Relaxed structures from a DFT study of interstitial H in amorphous Ga-Zn oxide (Ga:Zn = 1:2)

They can include metastable forms and reference structures, such as a clean host or a free molecule. Learned potentials proposed many of the starting structures, and made any amorphous part.

A periodic cell (Ga24HO84Zn48, charge +1), relaxed in r2SCAN:
157
Lattice="12.5613 0 0 0 12.5613 0 0 0 12.5613" pbc="T T T"
O 4.76 2.689 0.014
Zn 0.429 4.01 0.044
Ga 6.972 10.965 0.322
Zn 6.476 3.57 0.441
O 2.246 12.111 0.408
O 5.473 11.996 0.467
O 7.608 1.753 0.591
O 6.526 9.201 0.593
O 2.945 9.452 0.687
O 11.418 10.874 0.739
Ga 8.914 6.338 0.905
O 0.621 7.742 0.937
O 10.408 7.369 1.07
O 9.131 4.481 1.204
Zn 3.38 2.71 1.343
Zn 4.71 8.984 1.255
O 8.318 11.608 1.387
Zn 0.709 11.581 1.555
Zn 3.891 11.879 1.553
Zn 10.81 3.683 1.678
O 12.326 5.002 1.715
Ga 11.943 6.82 1.936
Ga 10.06 11.376 1.914
O 4.564 7.255 1.987
O 6.36 4.433 2.105
Zn 6.112 6.332 2.102
Zn 1.736 8.852 2.083
Ga 8.073 0.92 2.174
O 9.993 0.649 2.399
O 0.379 0.782 2.487
O 7.988 6.62 2.494
O 3.62 0.989 2.563
O 4.444 10.397 2.732
Ga 8.084 4.338 2.768
O 2.198 3.201 2.899
O 1.258 10.632 3.146
Ga 1.924 1.372 3.257
O 7.996 2.497 3.286
Zn 0.484 4.225 3.345
O 6.795 12.558 3.337
Ga 11.393 1.218 3.442
O 11.402 3.059 3.512
O 10.429 10.475 3.457
O 12.086 7.338 3.667
Zn 3.902 7.237 3.75
O 2.191 8.132 3.85
Ga 5.853 10.954 3.778
H 6.633 0.558 4.131
O 9.086 4.871 4.239
O 7.063 9.669 4.175
Zn 2.975 10.191 4.233
Zn 12.206 11.002 4.243
Zn 3.101 4.185 4.329
Zn 4.362 0.837 4.436
O 4.466 5.478 4.369
Zn 8.664 6.76 4.356
Zn 8.909 10.257 4.631
O 1.399 5.156 4.699
Ga 1.017 6.955 4.847
O 11.522 0.271 5.017
O 2.344 0.995 4.991
O 4.659 11.571 5.037
Ga 7.494 2.629 5.076
Zn 10.283 3.637 5.094
Zn 11.283 8.43 5.12
O 5.921 1.669 5.25
O 4.597 8.501 5.208
O 6.903 6.793 5.263
O 9.356 8.39 5.38
Ga 6.399 8.531 5.444
Ga 5.688 5.496 5.689
O 12.28 9.938 5.827
O 9.09 2.247 5.864
O 8.404 11.541 5.947
Zn 9.614 0.391 6.119
O 6.792 4.07 6.101
O 3.419 3.462 6.183
O 12.119 6.993 6.233
O 2.715 10.19 6.329
O 2.201 7.144 6.411
Ga 2.55 1.876 6.593
Ga 3.451 8.456 6.645
Zn 12.382 0.608 6.754
Zn 5.215 2.574 6.806
O 11.203 4.097 6.764
Zn 2.853 5.288 6.866
Zn 4.205 11.515 6.922
Ga 10.948 5.88 7.144
O 9.142 6.3 7.137
Ga 0.988 10.268 7.085
Ga 8.793 8.132 7.17
O 7.055 8.835 7.176
O 4.772 5.764 7.321
O 3.888 0.883 7.38
Zn 7.288 11.171 7.442
Zn 7.921 4.86 7.542
O 1.028 1.998 7.569
O 10.697 0.96 7.684
Zn 0.728 7.095 7.949
O 0.779 11.895 7.872
Zn 0.298 3.747 8.009
Zn 10.146 2.796 8.077
O 1.526 5.201 8.264
O 4.211 8.44 8.272
O 5.578 11.463 8.309
O 1.056 8.996 8.441
O 5.484 3.087 8.609
Zn 5.974 7.716 8.6
O 8.555 3.561 8.74
O 9.47 8.738 8.746
O 11.585 6.378 8.801
Ga 5.124 4.855 8.921
O 8.586 11.532 8.867
Zn 1.466 0.625 9.148
Zn 4.695 0.733 9.194
O 6.764 5.817 9.2
Zn 10.372 12.432 9.155
O 11.6 3.317 9.428
Zn 7.129 2.695 9.63
Zn 2.902 8.893 9.616
Zn 12.395 9.599 9.805
Zn 10.289 7.444 9.94
Ga 9.02 10.101 10.01
Zn 5.619 10.429 10.012
Zn 2.147 5.59 10.09
O 3.029 1.272 10.188
O 3.864 4.753 10.228
O 6.439 8.651 10.181
O 10.832 10.84 10.156
O 6.262 1.096 10.32
Zn 11.377 5.007 10.297
Zn 7.949 0.16 10.363
O 3.721 10.461 10.457
O 2.148 7.463 10.618
O 9.57 1.187 10.682
Ga 7.924 5.401 10.668
O 0.235 0.665 10.783
Zn 11.418 1.994 10.807
O 9.681 5.813 10.795
Zn 3.564 3.032 11.002
O 11.751 8.192 11.047
O 7.374 11.011 11.083
O 0.9 10.382 11.218
O 7.498 3.745 11.337
O 0.483 5.468 11.322
O 9.074 8.945 11.501
Zn 12.008 11.629 11.547
Ga 0.701 7.335 11.705
Ga 7.306 8.332 11.731
Zn 1.839 1.077 11.852
Ga 2.572 10.56 11.864
Zn 9.087 2.615 12.07
Zn 5.854 1.099 12.233
O 7.517 6.539 12.198
O 2.005 2.915 12.446
O 11.125 3.016 12.445
Zn 10.777 8.992 12.553

A periodic cell (Ga24HO84Zn48, charge +1), relaxed in HSE06:
157
Lattice="12.5613 0 0 0 12.5613 0 0 0 12.5613" pbc="T T T"
O 4.766 2.693 0.023
Zn 0.439 4.017 0.044
Ga 6.963 10.97 0.338
Zn 6.48 3.568 0.437
O 2.24 12.11 0.402
O 5.474 12.007 0.488
O 7.614 1.755 0.596
O 6.525 9.208 0.598
O 2.951 9.474 0.703
O 11.406 10.889 0.736
Ga 8.902 6.371 0.947
O 0.624 7.731 0.931
O 10.413 7.376 1.077
O 9.134 4.523 1.232
Zn 3.38 2.704 1.349
Zn 4.71 8.978 1.27
O 8.315 11.614 1.393
Zn 0.709 11.588 1.558
Zn 3.884 11.871 1.557
Zn 10.81 3.707 1.665
O 12.332 5.009 1.71
Ga 11.948 6.824 1.935
Ga 10.057 11.386 1.914
O 4.555 7.248 1.988
O 6.38 4.451 2.093
Zn 6.114 6.34 2.103
Zn 1.736 8.842 2.079
Ga 8.068 0.915 2.176
O 9.988 0.655 2.401
O 0.381 0.783 2.498
O 7.971 6.695 2.502
O 3.61 0.985 2.565
O 4.444 10.399 2.748
Ga 8.083 4.314 2.77
O 2.201 3.195 2.906
O 1.248 10.627 3.14
Ga 1.925 1.372 3.262
O 7.971 2.49 3.285
Zn 0.488 4.216 3.332
O 6.794 12.555 3.346
Ga 11.391 1.223 3.435
O 11.399 3.061 3.5
O 10.418 10.491 3.456
O 12.093 7.341 3.662
Zn 3.903 7.229 3.755
O 2.193 8.126 3.847
Ga 5.85 10.954 3.79
H 6.623 0.565 4.127
O 9.068 4.873 4.229
O 7.052 9.672 4.198
Zn 2.963 10.177 4.231
Zn 12.197 11.002 4.244
Zn 3.093 4.192 4.336
Zn 4.359 0.831 4.436
O 4.471 5.472 4.377
Zn 8.641 6.762 4.354
Zn 8.903 10.252 4.64
O 1.395 5.16 4.679
Ga 1.018 6.95 4.838
O 11.529 0.281 5.006
O 2.346 1.006 4.992
O 4.667 11.575 5.046
Ga 7.488 2.622 5.079
Zn 10.275 3.64 5.08
Zn 11.287 8.427 5.125
O 5.917 1.672 5.245
O 4.599 8.488 5.218
O 6.897 6.792 5.283
O 9.36 8.386 5.387
Ga 6.394 8.526 5.456
Ga 5.687 5.491 5.696
O 9.092 2.24 5.831
O 12.288 9.937 5.825
O 8.415 11.539 5.962
Zn 9.626 0.393 6.099
O 6.79 4.066 6.097
O 3.412 3.463 6.184
O 12.119 6.983 6.219
O 2.718 10.18 6.327
O 2.202 7.138 6.4
Ga 2.552 1.878 6.592
Ga 3.445 8.451 6.641
Zn 12.384 0.605 6.755
Zn 5.209 2.587 6.799
O 11.202 4.101 6.75
Zn 2.863 5.292 6.881
Zn 4.205 11.527 6.924
Ga 10.949 5.878 7.135
O 9.147 6.295 7.139
Ga 0.994 10.267 7.079
Ga 8.791 8.121 7.165
O 7.057 8.819 7.18
O 4.78 5.743 7.33
O 3.888 0.894 7.38
Zn 7.927 4.852 7.548
Zn 7.291 11.178 7.451
O 1.033 2.002 7.561
O 10.698 0.947 7.675
Zn 0.729 7.095 7.928
O 0.807 11.898 7.852
Zn 0.3 3.75 8
Zn 10.161 2.789 8.063
O 1.531 5.202 8.267
O 4.201 8.412 8.266
O 5.576 11.463 8.312
O 1.06 8.995 8.43
O 5.485 3.082 8.61
Zn 5.973 7.72 8.611
O 8.55 3.517 8.7
O 9.474 8.729 8.735
O 11.597 6.373 8.782
Ga 5.13 4.845 8.931
O 8.578 11.516 8.89
Zn 1.461 0.637 9.143
Zn 4.701 0.757 9.193
O 6.761 5.805 9.218
Zn 10.348 12.435 9.153
O 11.604 3.314 9.419
Zn 7.129 2.704 9.634
Zn 2.914 8.881 9.62
Zn 12.416 9.59 9.811
Zn 10.304 7.435 9.917
Ga 9.051 10.087 9.995
Zn 5.616 10.434 10.023
Zn 2.156 5.598 10.089
O 10.846 10.833 10.131
O 3.029 1.281 10.187
O 3.867 4.748 10.229
O 6.424 8.647 10.194
O 6.272 1.101 10.327
Zn 11.38 5.006 10.281
Zn 7.942 0.138 10.385
O 3.715 10.448 10.47
O 2.145 7.464 10.629
O 9.575 1.166 10.681
Ga 7.92 5.419 10.689
O 9.675 5.808 10.738
O 0.23 0.666 10.777
Zn 11.418 2 10.806
Zn 3.563 3.036 11.02
O 11.753 8.183 11.044
O 7.35 11.006 11.104
O 0.896 10.379 11.23
O 7.514 3.755 11.339
O 0.482 5.464 11.318
O 9.072 8.967 11.497
Zn 12.001 11.624 11.532
Ga 0.696 7.324 11.703
Ga 7.309 8.356 11.732
Zn 1.837 1.073 11.839
Ga 2.566 10.556 11.869
Zn 9.087 2.595 12.056
Zn 5.852 1.1 12.237
O 7.545 6.566 12.202
O 11.115 3.021 12.441
O 2.005 2.907 12.455
Zn 10.775 8.988 12.544

A periodic cell (Ga24HO84Zn48, charge +1), relaxed in r2SCAN:
157
Lattice="12.5613 0 0 0 12.5613 0 0 0 12.5613" pbc="T T T"
Zn 0.414 3.994 0.046
Zn 10.779 8.981 0.017
O 4.735 2.665 0.061
Ga 6.941 10.972 0.327
O 5.394 11.952 0.351
O 2.276 12.118 0.422
Zn 6.455 3.567 0.473
O 7.575 1.758 0.644
O 6.509 9.205 0.594
O 2.927 9.427 0.658
O 11.412 10.887 0.735
O 0.623 7.733 0.944
Ga 8.894 6.341 0.989
O 10.424 7.331 1.06
Zn 4.689 8.964 1.236
O 9.096 4.482 1.274
Zn 3.319 2.677 1.359
O 8.293 11.586 1.388
Zn 0.712 11.611 1.554
Zn 3.912 11.879 1.582
Zn 10.794 3.694 1.692
O 12.344 4.974 1.731
Ga 11.956 6.792 1.938
Ga 10.04 11.396 1.901
O 4.549 7.225 1.956
O 6.37 4.452 2.136
Zn 6.129 6.356 2.128
Zn 1.733 8.861 2.084
Ga 7.947 0.863 2.245
O 9.928 0.658 2.41
O 0.388 0.794 2.476
O 7.966 6.76 2.521
O 3.61 0.947 2.697
O 4.428 10.357 2.728
Ga 8.06 4.245 2.838
O 2.205 3.145 2.934
O 1.259 10.639 3.137
O 6.527 0.043 3.16
Ga 11.377 1.199 3.412
Ga 1.917 1.315 3.389
O 7.891 2.447 3.391
Zn 0.475 4.162 3.369
O 10.423 10.457 3.423
O 11.377 3.043 3.519
Zn 3.905 7.271 3.721
O 12.077 7.323 3.667
Ga 5.866 10.975 3.737
O 2.185 8.124 3.848
Zn 4.989 0.877 4.097
O 9.11 4.892 4.218
O 7.077 9.703 4.18
Zn 2.982 10.254 4.21
Zn 12.189 10.995 4.223
Zn 3.126 4.24 4.253
Zn 8.688 6.781 4.343
O 4.499 5.511 4.365
Zn 8.927 10.279 4.626
O 1.414 5.149 4.675
Ga 1.012 6.943 4.83
O 11.451 0.23 4.976
O 4.633 11.612 5.007
Zn 10.266 3.638 5.104
Zn 11.292 8.424 5.121
O 1.696 1.031 5.16
Ga 7.481 2.489 5.201
O 4.63 8.461 5.221
O 6.965 6.847 5.326
O 9.37 8.409 5.39
Ga 6.427 8.58 5.455
O 5.862 1.692 5.586
Ga 5.726 5.58 5.678
O 12.293 9.932 5.809
O 9.12 2.231 5.922
O 8.431 11.556 5.953
Zn 9.707 0.359 6.109
O 3.395 3.447 6.111
O 6.835 4.127 6.072
O 12.13 6.987 6.232
O 2.72 10.128 6.306
O 2.196 7.108 6.402
Ga 2.526 1.886 6.529
Zn 12.529 0.639 6.613
Ga 3.453 8.396 6.625
H 4.711 0.923 6.683
Zn 5.227 3.068 6.807
O 11.215 4.094 6.764
Zn 2.816 5.26 6.845
Zn 4.257 11.279 6.878
Ga 0.99 10.264 7.073
Ga 10.967 5.875 7.153
O 9.163 6.316 7.16
Ga 8.812 8.149 7.173
O 7.075 8.888 7.194
O 3.915 0.798 7.261
O 4.755 5.673 7.311
Zn 7.32 11.181 7.448
O 10.829 0.955 7.65
Zn 7.952 4.883 7.572
O 1.144 2.018 7.698
O 0.836 11.908 7.821
Zn 10.143 2.756 8.046
Zn 0.3 3.724 8.047
Zn 0.737 7.093 7.955
O 1.53 5.19 8.275
O 4.222 8.412 8.255
O 5.562 11.461 8.302
O 1.067 8.997 8.433
Zn 6.01 7.768 8.614
O 5.419 3.13 8.681
O 8.526 3.501 8.695
O 11.602 6.388 8.807
O 9.472 8.754 8.757
O 8.606 11.553 8.871
Ga 5.11 4.916 9.008
Zn 10.419 12.423 9.093
Zn 1.409 0.623 9.168
Zn 4.7 0.613 9.25
O 6.761 5.844 9.227
O 11.568 3.319 9.43
Zn 7.101 2.701 9.633
Zn 2.912 8.886 9.608
Zn 12.419 9.601 9.814
Zn 10.3 7.456 9.941
Ga 9.041 10.119 10.022
Zn 2.126 5.577 10.106
Zn 5.638 10.439 10.069
O 10.85 10.853 10.138
O 3.065 1.235 10.162
O 6.439 8.656 10.217
O 6.271 1.088 10.325
O 3.854 4.78 10.31
Zn 11.365 5.009 10.296
Zn 7.974 0.171 10.372
O 3.729 10.463 10.436
O 2.131 7.465 10.601
O 9.577 1.185 10.701
Ga 7.911 5.411 10.714
O 9.666 5.816 10.742
O 0.23 0.683 10.802
Zn 11.4 2.006 10.816
Zn 3.584 3.008 11
O 11.759 8.209 11.058
O 7.38 11.018 11.083
O 0.921 10.438 11.19
O 0.469 5.465 11.333
O 7.476 3.745 11.355
O 9.086 8.961 11.514
Zn 11.996 11.639 11.552
Ga 0.701 7.333 11.711
Zn 1.852 1.061 11.845
Ga 7.328 8.336 11.758
Ga 2.59 10.575 11.86
Zn 9.061 2.575 12.106
Zn 5.858 1.096 12.248
O 7.533 6.545 12.235
O 1.996 2.902 12.427
O 11.096 3.027 12.458

A periodic cell (Ga24HO84Zn48, charge +1), relaxed in HSE06:
157
Lattice="12.5613 0 0 0 12.5613 0 0 0 12.5613" pbc="T T T"
Zn 0.423 4 0.047
Zn 10.775 8.977 0.011
O 4.741 2.669 0.067
Ga 6.937 10.976 0.338
O 5.399 11.961 0.371
O 2.272 12.117 0.417
Zn 6.459 3.566 0.472
O 7.58 1.76 0.649
O 6.507 9.211 0.595
O 2.929 9.44 0.668
O 11.403 10.901 0.734
O 0.625 7.721 0.94
Ga 8.89 6.363 1.017
O 10.429 7.334 1.067
Zn 4.687 8.958 1.242
O 9.1 4.512 1.298
Zn 3.32 2.674 1.363
O 8.297 11.594 1.382
Zn 0.714 11.617 1.557
Zn 3.907 11.876 1.585
Zn 10.795 3.713 1.682
O 12.347 4.98 1.727
Ga 11.96 6.795 1.939
Ga 10.039 11.405 1.901
O 4.549 7.221 1.959
O 6.388 4.469 2.125
Zn 6.139 6.367 2.117
Zn 1.732 8.853 2.082
Ga 7.943 0.857 2.245
O 9.924 0.661 2.415
O 0.39 0.795 2.487
O 7.96 6.823 2.521
O 3.607 0.95 2.699
O 4.426 10.355 2.737
Ga 8.058 4.224 2.839
O 2.208 3.142 2.941
O 1.251 10.634 3.132
O 6.535 0.025 3.164
Ga 11.377 1.203 3.408
Ga 1.92 1.317 3.391
O 7.862 2.441 3.392
Zn 0.48 4.156 3.356
O 10.413 10.471 3.422
O 11.375 3.044 3.51
Zn 3.908 7.261 3.724
O 12.085 7.327 3.663
Ga 5.861 10.966 3.743
O 2.189 8.119 3.847
Zn 5.001 0.862 4.095
O 9.088 4.89 4.213
O 7.066 9.702 4.202
Zn 2.973 10.24 4.207
Zn 12.181 10.994 4.225
Zn 3.114 4.243 4.268
Zn 8.667 6.78 4.34
O 4.5 5.504 4.373
Zn 8.92 10.272 4.633
O 1.407 5.154 4.659
Ga 1.014 6.94 4.823
O 11.458 0.239 4.968
O 4.639 11.611 5.008
Zn 10.258 3.639 5.092
Zn 11.295 8.421 5.127
O 1.71 1.037 5.157
Ga 7.471 2.488 5.205
O 4.632 8.449 5.232
O 6.958 6.843 5.34
O 9.373 8.404 5.397
Ga 6.423 8.573 5.465
O 5.856 1.695 5.59
Ga 5.723 5.576 5.681
O 12.303 9.93 5.808
O 9.116 2.227 5.894
O 8.44 11.553 5.965
Zn 9.711 0.363 6.093
O 3.386 3.45 6.119
O 6.828 4.124 6.071
O 12.129 6.977 6.222
O 2.726 10.123 6.308
O 2.197 7.105 6.394
Ga 2.524 1.889 6.528
Zn 12.528 0.635 6.616
Ga 3.448 8.393 6.624
H 4.713 0.939 6.662
Zn 5.221 3.075 6.809
O 11.212 4.1 6.755
Zn 2.827 5.267 6.863
Zn 4.249 11.3 6.875
Ga 10.965 5.874 7.146
Ga 0.997 10.264 7.069
O 3.925 0.818 7.248
O 9.165 6.312 7.164
Ga 8.809 8.14 7.169
O 7.076 8.872 7.198
O 4.764 5.652 7.319
Zn 7.322 11.188 7.454
O 10.825 0.945 7.645
Zn 7.954 4.876 7.575
O 1.144 2.023 7.691
O 0.863 11.91 7.804
Zn 0.734 7.094 7.937
Zn 10.155 2.755 8.035
Zn 0.3 3.729 8.041
O 1.532 5.194 8.28
O 4.213 8.384 8.252
O 5.557 11.467 8.301
O 1.069 8.997 8.424
Zn 6.009 7.771 8.624
O 5.422 3.128 8.684
O 8.523 3.471 8.663
O 9.473 8.745 8.748
O 11.607 6.384 8.793
O 8.596 11.537 8.889
Ga 5.116 4.907 9.018
Zn 10.392 12.432 9.097
Zn 1.406 0.632 9.162
Zn 4.713 0.646 9.238
O 6.757 5.834 9.245
O 11.57 3.318 9.425
Zn 7.104 2.712 9.638
Zn 2.922 8.876 9.611
Zn 12.436 9.595 9.82
Zn 10.31 7.449 9.924
Ga 9.064 10.106 10.01
Zn 2.133 5.588 10.108
Zn 5.633 10.442 10.074
O 10.858 10.847 10.119
O 3.067 1.244 10.156
O 6.425 8.651 10.227
O 6.282 1.094 10.331
O 3.855 4.777 10.309
Zn 11.367 5.01 10.286
Zn 7.966 0.149 10.39
O 3.725 10.448 10.45
O 2.127 7.467 10.613
O 9.581 1.167 10.696
Ga 7.91 5.426 10.731
O 9.66 5.813 10.705
O 0.226 0.684 10.796
Zn 11.401 2.011 10.816
Zn 3.581 3.014 11.018
O 11.76 8.202 11.056
O 7.363 11.011 11.1
O 0.919 10.438 11.199
O 0.468 5.462 11.332
O 7.493 3.754 11.357
O 9.083 8.976 11.509
Zn 11.989 11.633 11.538
Ga 0.696 7.323 11.712
Zn 1.853 1.055 11.829
Ga 7.329 8.356 11.759
Ga 2.584 10.57 11.865
Zn 9.062 2.557 12.096
Zn 5.856 1.097 12.25
O 7.555 6.566 12.239
O 1.997 2.893 12.434
O 11.091 3.027 12.457

A periodic cell (Ga24HO84Zn48, charge -1), relaxed in r2SCAN:
157
Lattice="12.5613 0 0 0 12.5613 0 0 0 12.5613" pbc="T T T"
Zn 10.757 8.958 0.002
O 4.724 2.654 0.098
Zn 0.501 4.022 0.073
Ga 6.937 10.918 0.253
O 5.398 11.905 0.279
O 2.202 12.027 0.355
Zn 6.397 3.559 0.474
O 6.49 9.146 0.523
Ga 9.028 6.179 0.641
O 7.481 1.796 0.719
O 2.958 9.37 0.662
O 11.34 10.851 0.711
O 0.562 7.792 0.925
O 10.441 7.277 0.994
O 9.15 4.309 1.157
Zn 4.703 8.944 1.333
O 8.224 11.566 1.382
Zn 3.314 2.538 1.452
Zn 3.897 11.848 1.483
Zn 0.72 11.575 1.567
Zn 10.944 3.681 1.706
O 12.444 5.017 1.807
Ga 9.975 11.396 1.873
Ga 11.954 6.817 1.97
O 4.706 7.221 2.128
Zn 1.767 8.826 2.096
O 6.384 4.489 2.209
Ga 7.923 0.942 2.293
O 9.871 0.663 2.401
O 8.215 6.424 2.397
Zn 6.388 6.673 2.389
O 0.339 0.708 2.509
O 3.426 0.807 2.554
O 4.442 10.404 2.714
H 5.8 3.94 2.781
Ga 8.26 4.369 2.831
O 2.229 3.079 3.072
O 6.49 0.181 3.178
O 1.261 10.591 3.167
Ga 11.34 1.201 3.393
Ga 1.878 1.258 3.446
O 7.937 2.582 3.414
Zn 0.68 4.184 3.422
O 10.363 10.474 3.411
O 11.451 3.03 3.512
O 1.986 7.717 3.629
O 11.847 7.301 3.717
Ga 5.809 11.135 3.745
Zn 3.746 7.043 3.759
Zn 5.103 1.262 4.139
O 6.977 9.8 4.196
Zn 2.989 10.665 4.203
Zn 12.142 11.012 4.203
Zn 3.928 3.445 4.253
O 9.291 4.92 4.254
Zn 8.769 6.745 4.388
Zn 8.853 10.285 4.614
O 4.158 5.362 4.672
O 6.739 6.763 4.75
Ga 0.82 6.878 4.84
O 4.524 11.822 4.921
O 11.41 0.238 4.959
O 1.115 5.076 5
Zn 10.46 3.671 5.121
O 4.488 8.46 5.105
O 1.649 0.926 5.228
Zn 11.203 8.489 5.17
Ga 7.576 2.576 5.26
Ga 6.295 8.492 5.284
O 9.264 8.41 5.374
Ga 5.665 5.53 5.692
O 6.344 1.371 5.846
O 12.211 9.991 5.815
O 9.25 2.338 5.936
O 8.502 11.572 5.963
Zn 9.694 0.448 6.057
O 6.84 4.154 6.058
O 2.652 10.279 6.247
O 3.444 3.353 6.277
O 11.977 7.065 6.313
O 2.088 7.217 6.337
Zn 2.589 5.184 6.385
Ga 3.349 8.513 6.534
Zn 12.504 0.674 6.592
Ga 2.498 1.82 6.603
Zn 4.242 11.598 6.816
Zn 5.166 2.409 6.905
O 11.219 4.123 6.854
O 6.909 8.535 7.034
O 9.059 6.273 7.091
Ga 0.944 10.316 7.057
Ga 10.872 5.886 7.211
Ga 8.687 8.101 7.162
O 4.941 5.939 7.383
Zn 7.291 11.599 7.383
O 3.776 0.82 7.481
Zn 7.859 4.819 7.612
O 10.797 0.962 7.655
O 1.043 2.021 7.703
Zn 0.706 7.08 7.904
O 0.617 11.889 7.92
Zn 10.16 2.773 8.087
Zn 0.304 3.77 8.075
O 1.535 5.248 8.162
O 4.12 8.591 8.166
O 5.602 11.496 8.249
O 1.002 9.001 8.384
Zn 5.8 7.621 8.463
O 5.498 3.086 8.653
O 9.359 8.707 8.737
O 8.583 3.562 8.826
O 8.655 11.608 8.835
Zn 10.604 12.148 8.842
Ga 5.086 4.842 8.894
O 11.47 6.36 8.888
Zn 1.403 0.662 9.165
O 6.783 5.732 9.239
Zn 4.654 0.691 9.274
O 11.581 3.314 9.487
Zn 2.821 8.914 9.532
Zn 7.13 2.664 9.674
Zn 12.379 9.523 9.794
Zn 5.564 10.334 9.856
Zn 2.136 5.617 9.99
Zn 10.19 7.433 10.02
Ga 8.956 10.101 9.986
O 6.345 8.56 10.084
O 10.816 10.77 10.12
O 3.009 1.266 10.249
O 3.832 4.743 10.22
O 6.292 1.037 10.329
Zn 8.063 0.172 10.387
Zn 11.359 4.983 10.389
O 3.688 10.45 10.407
O 2.111 7.482 10.576
Ga 7.884 5.331 10.677
O 0.184 0.641 10.808
Zn 11.329 1.962 10.847
O 9.493 1.288 10.954
O 11.717 8.158 11.046
O 7.432 10.953 11.014
Zn 3.537 3.044 11.071
O 9.651 5.769 11.059
O 0.876 10.307 11.209
O 0.516 5.468 11.329
O 7.422 3.72 11.402
O 9.04 8.83 11.429
Zn 11.997 11.581 11.534
Ga 7.232 8.261 11.643
Ga 0.689 7.332 11.706
Ga 2.563 10.488 11.84
Zn 1.798 1.05 11.873
Zn 5.851 1.08 12.243
O 7.442 6.486 12.184
Zn 9.025 2.655 12.257
O 2.029 2.873 12.503
O 11.285 3.063 12.482

A periodic cell (Ga24HO84Zn48, charge -1), relaxed in HSE06:
157
Lattice="12.5613 0 0 0 12.5613 0 0 0 12.5613" pbc="T T T"
Zn 10.755 8.953 -0.001
O 4.734 2.658 0.101
Zn 0.498 4.019 0.07
Ga 6.944 10.919 0.259
O 5.413 11.911 0.288
O 2.201 12.023 0.339
Zn 6.41 3.549 0.482
O 6.489 9.152 0.518
O 7.495 1.795 0.724
Ga 9.015 6.196 0.676
O 2.958 9.379 0.67
O 11.331 10.858 0.709
O 0.557 7.78 0.919
O 10.437 7.279 1.007
O 9.151 4.33 1.174
Zn 4.703 8.937 1.332
Zn 3.313 2.532 1.448
O 8.232 11.567 1.381
Zn 3.899 11.841 1.475
Zn 0.739 11.592 1.575
Zn 10.942 3.699 1.705
O 12.443 5.021 1.804
Ga 9.977 11.4 1.874
Ga 11.954 6.817 1.97
O 4.695 7.216 2.126
Zn 1.759 8.817 2.092
O 6.391 4.48 2.22
Ga 7.928 0.942 2.297
O 9.872 0.663 2.407
O 8.201 6.434 2.411
Zn 6.368 6.649 2.404
O 0.342 0.715 2.515
O 3.404 0.802 2.53
O 4.449 10.406 2.713
H 5.824 3.921 2.789
Ga 8.263 4.366 2.839
O 2.228 3.083 3.067
O 6.509 0.172 3.186
O 1.263 10.592 3.163
Ga 11.344 1.203 3.389
Ga 1.884 1.267 3.444
O 7.932 2.584 3.417
Zn 0.68 4.182 3.415
O 10.357 10.483 3.41
O 11.45 3.028 3.505
O 1.984 7.71 3.624
O 11.855 7.308 3.711
Ga 5.809 11.135 3.745
Zn 3.744 7.044 3.763
Zn 5.133 1.269 4.142
O 6.968 9.801 4.21
Zn 2.995 10.665 4.202
Zn 12.138 11.006 4.204
Zn 3.92 3.455 4.256
O 9.288 4.924 4.254
Zn 8.749 6.746 4.392
Zn 8.847 10.283 4.621
O 4.16 5.371 4.688
O 6.727 6.765 4.757
Ga 0.82 6.879 4.832
O 11.423 0.242 4.948
O 4.531 11.818 4.919
O 1.109 5.082 4.989
Zn 10.457 3.671 5.115
O 4.487 8.456 5.115
O 1.66 0.941 5.222
Zn 11.202 8.483 5.173
Ga 7.578 2.584 5.266
Ga 6.289 8.491 5.29
O 9.264 8.408 5.384
Ga 5.663 5.531 5.704
O 12.218 9.986 5.813
O 6.358 1.383 5.863
O 9.255 2.332 5.913
Zn 9.707 0.448 6.04
O 8.51 11.575 5.969
O 6.844 4.162 6.058
O 2.653 10.273 6.246
O 3.438 3.36 6.284
O 11.972 7.054 6.301
O 2.082 7.222 6.328
Zn 2.569 5.183 6.378
Ga 3.344 8.512 6.534
Zn 12.512 0.669 6.591
Ga 2.5 1.826 6.599
O 11.215 4.13 6.849
Zn 4.236 11.612 6.812
Zn 5.163 2.425 6.899
O 6.91 8.526 7.032
O 9.058 6.276 7.1
Ga 0.948 10.312 7.052
Ga 10.868 5.887 7.208
Ga 8.684 8.098 7.165
O 4.972 5.937 7.403
Zn 7.295 11.606 7.388
O 3.779 0.833 7.474
O 10.802 0.95 7.646
Zn 7.861 4.819 7.626
O 1.047 2.026 7.694
Zn 0.697 7.081 7.887
O 0.643 11.888 7.902
Zn 10.17 2.766 8.076
Zn 0.3 3.772 8.067
O 1.531 5.253 8.164
O 4.108 8.581 8.164
O 5.596 11.494 8.245
O 0.997 9.002 8.378
Zn 5.796 7.624 8.46
O 5.497 3.087 8.655
O 9.349 8.709 8.737
O 8.581 3.528 8.796
O 8.643 11.599 8.844
Zn 10.571 12.146 8.836
Ga 5.096 4.839 8.909
O 11.468 6.367 8.875
Zn 1.398 0.67 9.158
Zn 4.658 0.712 9.268
O 6.788 5.713 9.265
O 11.582 3.318 9.483
Zn 2.81 8.906 9.529
Zn 7.128 2.678 9.679
Zn 12.38 9.516 9.799
Zn 5.541 10.32 9.842
Zn 2.142 5.622 9.988
Zn 10.185 7.434 10.016
Ga 8.958 10.097 9.989
O 6.34 8.556 10.088
O 10.813 10.764 10.109
O 3.011 1.276 10.243
O 3.833 4.743 10.22
O 6.301 1.041 10.331
Zn 8.059 0.16 10.399
Zn 11.356 4.993 10.372
O 3.675 10.433 10.416
O 2.103 7.48 10.585
Ga 7.884 5.341 10.704
O 0.182 0.64 10.802
Zn 11.335 1.969 10.847
O 9.504 1.272 10.944
O 9.648 5.774 11.037
O 11.716 8.15 11.047
O 7.446 10.943 11.027
Zn 3.537 3.05 11.085
O 0.869 10.304 11.21
O 0.512 5.462 11.326
O 7.442 3.723 11.412
O 9.037 8.828 11.427
Zn 11.988 11.576 11.522
Ga 7.232 8.273 11.643
Ga 0.682 7.319 11.705
Ga 2.551 10.476 11.842
Zn 1.8 1.045 11.855
Zn 5.855 1.082 12.242
Zn 9.035 2.639 12.248
O 7.455 6.5 12.196
O 2.028 2.866 12.502
O 11.277 3.057 12.49
